Relaxed surfaces of MnGa (P4/mmm)

Miller indices refer to the conventional cell with roughly a = 2.8 Å, c = 3.6 Å. A slab's termination, or an adsorbate's site, needn't be the most stable one. Unless it was free, the lattice is the bulk crystal's, which may come from another functional.

A (110) slab (10 Ga and 10 Mn atoms), relaxed in RPBE:
20
Lattice="3.9838 0 0 0 7.2293 0 0 0 22.2476" pbc="T T F"
Ga 0 1.807 6.99
Ga 0 5.422 6.99
Mn 1.992 0 7.108
Mn 1.992 3.615 7.108
Mn 0 0 9.149
Ga 1.992 1.807 9.084
Mn 0 3.615 9.149
Ga 1.992 5.422 9.084
Mn 1.992 0 11.124
Ga 0 1.807 11.124
Mn 1.992 3.615 11.124
Ga 0 5.422 11.124
Mn 0 0 13.098
Mn 0 3.615 13.098
Ga 1.992 1.807 13.164
Ga 1.992 5.422 13.164
Mn 1.992 0 15.139
Mn 1.992 3.615 15.139
Ga 0 1.807 15.258
Ga 0 5.422 15.258

A (110) slab with H added as an adsorbate (20 Ga, 1 H and 20 Mn atoms), relaxed in RPBE with the first 24 atoms held:
41
Lattice="-7.9676 0 0 -3.9838 -7.2293 0 0 0 22.2476" pbc="T T F"
Ga -7.968 -5.422 5.74
Ga -3.984 -5.422 5.74
Ga -7.968 -1.807 5.74
Ga -3.984 -1.807 5.74
Mn -5.976 -3.615 5.858
Mn -1.992 -3.615 5.858
Mn -5.976 0 5.858
Mn -1.992 0 5.858
Ga -9.959 -5.422 7.834
Ga -5.976 -5.422 7.834
Ga -5.976 -1.807 7.834
Ga -1.992 -1.807 7.834
Mn -7.968 -3.615 7.899
Mn -3.984 -3.615 7.899
Mn -3.984 0 7.899
Mn 0 0 7.899
Ga -7.968 -5.422 9.874
Ga -3.984 -5.422 9.874
Mn -5.976 -3.615 9.874
Mn -1.992 -3.615 9.874
Ga -7.968 -1.807 9.874
Ga -3.984 -1.807 9.874
Mn -5.976 0 9.874
Mn -1.992 0 9.874
Ga -9.96 -5.403 11.924
Ga -5.976 -5.442 11.924
Mn -7.966 -3.592 11.872
Mn -3.987 -3.611 11.862
Ga -5.96 -1.807 11.853
Ga -1.991 -1.807 11.859
Mn -7.966 -0.021 11.872
Mn -3.986 -0.002 11.863
Mn -9.961 -7.208 13.87
Mn -5.977 -3.638 13.869
Mn -1.999 -3.534 13.906
Mn -1.999 -0.081 13.907
Ga -7.97 -5.419 14.019
Ga -3.984 -5.425 14.019
Ga -7.853 -1.808 13.992
Ga -4.071 -1.808 13.951
H -1.541 -1.808 14.806

A (110) slab with H added as an adsorbate (20 Ga, 1 H and 20 Mn atoms, net moment 1.3 μB), relaxed in RPBE with the first 24 atoms held:
41
Lattice="-7.9676 0 0 -3.9838 -7.2293 0 0 0 22.2476" pbc="T T F"
Ga -7.968 -5.422 5.74
Ga -3.984 -5.422 5.74
Ga -7.968 -1.807 5.74
Ga -3.984 -1.807 5.74
Mn -5.976 -3.615 5.858
Mn -1.992 -3.615 5.858
Mn -5.976 0 5.858
Mn -1.992 0 5.858
Ga -9.959 -5.422 7.834
Ga -5.976 -5.422 7.834
Ga -5.976 -1.807 7.834
Ga -1.992 -1.807 7.834
Mn -7.968 -3.615 7.899
Mn -3.984 -3.615 7.899
Mn -3.984 0 7.899
Mn 0 0 7.899
Ga -7.968 -5.422 9.874
Ga -3.984 -5.422 9.874
Mn -5.976 -3.615 9.874
Mn -1.992 -3.615 9.874
Ga -7.968 -1.807 9.874
Ga -3.984 -1.807 9.874
Mn -5.976 0 9.874
Mn -1.992 0 9.874
Mn -3.985 0 11.839
Mn 0.001 0 11.84
Ga -9.959 -5.428 11.923
Ga -5.976 -5.426 11.897
Mn -7.967 -3.614 11.855
Mn -3.984 -3.615 11.855
Ga -5.975 -1.801 11.923
Ga -1.992 -1.803 11.897
Mn -1.994 0 13.846
Mn -5.975 -3.648 13.883
Mn -1.991 -3.581 13.883
Mn -5.974 0 13.89
Ga -7.983 -5.463 14.016
Ga -3.968 -5.466 14.017
Ga -7.952 -1.764 14.017
Ga -3.999 -1.766 14.016
H -6.025 -0.003 15.488

A (110) slab with N added as an adsorbate (20 Ga, 20 Mn and 1 N atoms, net moment 0.3 μB), relaxed in RPBE with the first 24 atoms held:
41
Lattice="-7.9676 0 0 -3.9838 -7.2293 0 0 0 22.2476" pbc="T T F"
Ga -7.968 -5.422 5.74
Ga -3.984 -5.422 5.74
Ga -7.968 -1.807 5.74
Ga -3.984 -1.807 5.74
Mn -5.976 -3.615 5.858
Mn -1.992 -3.615 5.858
Mn -5.976 0 5.858
Mn -1.992 0 5.858
Ga -9.959 -5.422 7.834
Ga -5.976 -5.422 7.834
Ga -5.976 -1.807 7.834
Ga -1.992 -1.807 7.834
Mn -7.968 -3.615 7.899
Mn -3.984 -3.615 7.899
Mn -3.984 0 7.899
Mn 0 0 7.899
Ga -7.968 -5.422 9.874
Ga -3.984 -5.422 9.874
Mn -5.976 -3.615 9.874
Mn -1.992 -3.615 9.874
Ga -7.968 -1.807 9.874
Ga -3.984 -1.807 9.874
Mn -5.976 0 9.874
Mn -1.992 0 9.874
Mn -7.968 -3.606 11.829
Mn -3.984 -3.623 11.829
Ga -9.96 -5.399 11.88
Ga -5.976 -5.399 11.88
Ga -5.976 -1.831 11.88
Ga -1.992 -1.831 11.88
Mn -3.984 0 11.892
Mn 0 0 11.866
Mn -5.976 -3.615 13.821
Mn -1.992 -3.615 13.821
Mn -5.998 0 13.776
Mn -1.969 0 13.776
Ga -7.968 -5.421 13.984
Ga -3.984 -1.808 13.984
N 0 0 13.969
Ga -3.984 -5.197 14.208
Ga -7.968 -2.032 14.208

A (110) slab with N added as an adsorbate (20 Ga, 20 Mn and 1 N atoms), relaxed in RPBE with the first 24 atoms held:
41
Lattice="-7.9676 0 0 -3.9838 -7.2293 0 0 0 22.2476" pbc="T T F"
Ga -7.968 -5.422 5.74
Ga -3.984 -5.422 5.74
Ga -7.968 -1.807 5.74
Ga -3.984 -1.807 5.74
Mn -5.976 -3.615 5.858
Mn -1.992 -3.615 5.858
Mn -5.976 0 5.858
Mn -1.992 0 5.858
Ga -9.959 -5.422 7.834
Ga -5.976 -5.422 7.834
Ga -5.976 -1.807 7.834
Ga -1.992 -1.807 7.834
Mn -7.968 -3.615 7.899
Mn -3.984 -3.615 7.899
Mn -3.984 0 7.899
Mn 0 0 7.899
Ga -7.968 -5.422 9.874
Ga -3.984 -5.422 9.874
Mn -5.976 -3.615 9.874
Mn -1.992 -3.615 9.874
Ga -7.968 -1.807 9.874
Ga -3.984 -1.807 9.874
Mn -5.976 0 9.874
Mn -1.992 0 9.874
Ga -5.976 -1.807 11.833
Ga -9.959 -5.412 11.908
Ga -5.976 -5.431 11.908
Mn -7.963 -3.592 11.854
Mn -3.988 -3.591 11.854
Ga -1.992 -1.807 11.892
Mn -7.963 -0.023 11.854
Mn -3.988 -0.023 11.854
Mn -9.959 -7.22 13.848
Mn -5.976 -3.624 13.848
Mn -1.992 -3.611 13.888
Mn -1.992 -0.002 13.888
Ga -7.968 -5.422 14.007
Ga -3.984 -5.422 14.007
Ga -7.902 -1.807 14.053
Ga -4.049 -1.807 14.053
N -1.992 -1.807 14.528

A (110) slab (20 Ga and 20 Mn atoms), relaxed in RPBE with the first 24 atoms held:
40
Lattice="-7.9676 0 0 -3.9838 -7.2293 0 0 0 22.2476" pbc="T T F"
Ga -7.968 -5.422 5.74
Ga -3.984 -5.422 5.74
Ga -7.968 -1.807 5.74
Ga -3.984 -1.807 5.74
Mn -5.976 -3.615 5.858
Mn -1.992 -3.615 5.858
Mn -5.976 0 5.858
Mn -1.992 0 5.858
Ga -9.959 -5.422 7.834
Ga -5.976 -5.422 7.834
Ga -5.976 -1.807 7.834
Ga -1.992 -1.807 7.834
Mn -7.968 -3.615 7.899
Mn -3.984 -3.615 7.899
Mn -3.984 0 7.899
Mn 0 0 7.899
Ga -7.968 -5.422 9.874
Ga -3.984 -5.422 9.874
Mn -5.976 -3.615 9.874
Mn -1.992 -3.615 9.874
Ga -7.968 -1.807 9.874
Ga -3.984 -1.807 9.874
Mn -5.976 0 9.874
Mn -1.992 0 9.874
Mn -3.984 0 11.846
Mn 0 0 11.846
Ga -9.962 -5.419 11.911
Ga -5.973 -5.419 11.911
Mn -7.968 -3.617 11.851
Mn -3.984 -3.613 11.851
Ga -5.979 -1.81 11.911
Ga -1.989 -1.81 11.911
Mn -5.976 -3.615 13.89
Mn -1.992 -3.615 13.89
Mn -5.977 0 13.877
Mn -1.99 0 13.877
Ga -7.968 -5.42 14.009
Ga -3.984 -5.417 14.024
Ga -7.968 -1.812 14.024
Ga -3.984 -1.809 14.009
